Relaxed point defects in Ca3Mo2Si3O12 (Ia-3d)

Each is one defect in a periodic cell, named by the atoms that it adds and removes. Nearby atoms may have rearranged, and its site needn't be the most stable one. Unless it was free, the lattice is the bulk crystal's, which may come from another functional.

One interstitial H atom (Ca12HMo8O48Si12, net moment 1 μB), relaxed in r2SCAN+U with the lattice free:
81
Lattice="-6.1996 -6.1474 -6.1474 6.0954 -6.0954 -6.0954 6.1475 -6.1475 6.1996" pbc="T T T"
O -0.598 -11.609 -10.279
Ca 1.464 -12.29 -9.197
Mo 3.001 -9.19 -9.159
O 1.038 -9.832 -8.668
O 3.522 -13.48 -8.575
Si -0.078 -9.208 -7.633
O 3.644 -9.678 -7.191
O 1.917 -11.769 -6.744
O -0.7 -10.325 -6.603
O 0.555 -8.103 -6.598
O 5.455 -14.181 -6.484
Si -3.164 -7.593 -6.181
Ca 3.028 -13.809 -6.115
Mo -0.057 -12.287 -6.112
Si 3.008 -10.723 -6.09
Ca 3.005 -7.648 -6.094
Mo -0.074 -6.135 -6.108
Mo 6.085 -12.231 -6.043
O 5.507 -8.045 -5.567
O -4.259 -6.564 -5.529
O 1.9 -5.595 -5.529
O 4.109 -11.746 -5.434
O 3.586 -15.842 -5.007
O 2.371 -9.689 -4.981
O -2.511 -8.543 -5.049
Si 6.152 -9.168 -4.556
Ca 6.069 -15.325 -4.481
Ca -0.042 -9.233 -4.54
O 0.434 -11.645 -4.15
H -2 -10.344 -4.169
O 6.525 -12.931 -4.075
O -0.498 -6.797 -4.142
O 2.498 -13.382 -3.657
O 3.533 -7.218 -3.666
O -2.598 -5.086 -3.66
O 8.493 -11.172 -3.606
O 1.073 -3.693 -3.555
O 5.037 -9.783 -3.52
O 7.335 -8.603 -3.544
Mo -2.982 -9.363 -3.188
Si 1.463 -12.267 -3.033
Ca 4.511 -12.266 -3.003
Si 7.543 -12.304 -2.954
Mo 3.045 -9.186 -3.023
Si -1.561 -6.202 -3.045
Ca 1.503 -6.122 -3.027
Si 4.578 -6.118 -3.03
O 4.951 -14.73 -2.464
O 1.089 -8.557 -2.487
O 2.494 -11.148 -2.408
O -1.121 -9.833 -2.367
O 3.544 -5.008 -2.393
O 8.612 -13.382 -2.329
O 6.514 -11.652 -1.858
O 5.624 -6.771 -1.939
O -0.55 -5.556 -1.922
Ca 6.145 -9.225 -1.486
Ca -0.023 -3.055 -1.525
Si 0.012 -9.181 -1.417
O 8.606 -9.719 -1.157
O 3.688 -8.695 -1.06
O 2.412 -2.514 -1.111
O 4.105 -12.722 -0.608
O 10.267 -11.795 -0.57
O 1.958 -6.626 -0.577
O 0.638 -10.302 -0.399
Mo -0.061 -12.27 0.04
Si 9.171 -10.731 0.025
Ca 3.088 -4.568 0.02
Ca 3.033 -10.708 0.056
Si 3.063 -7.66 0.056
O 0.652 -4.17 0.476
O 5.464 -10.306 0.576
O 6.774 -8.114 0.554
O 4.181 -6.631 0.678
O 2.438 -8.691 1.174
Si 6.12 -9.205 1.6
O 5.011 -8.569 2.634
Mo 9.189 -9.198 3.133
Ca 4.57 -6.155 3.09
O 6.628 -6.752 4.22
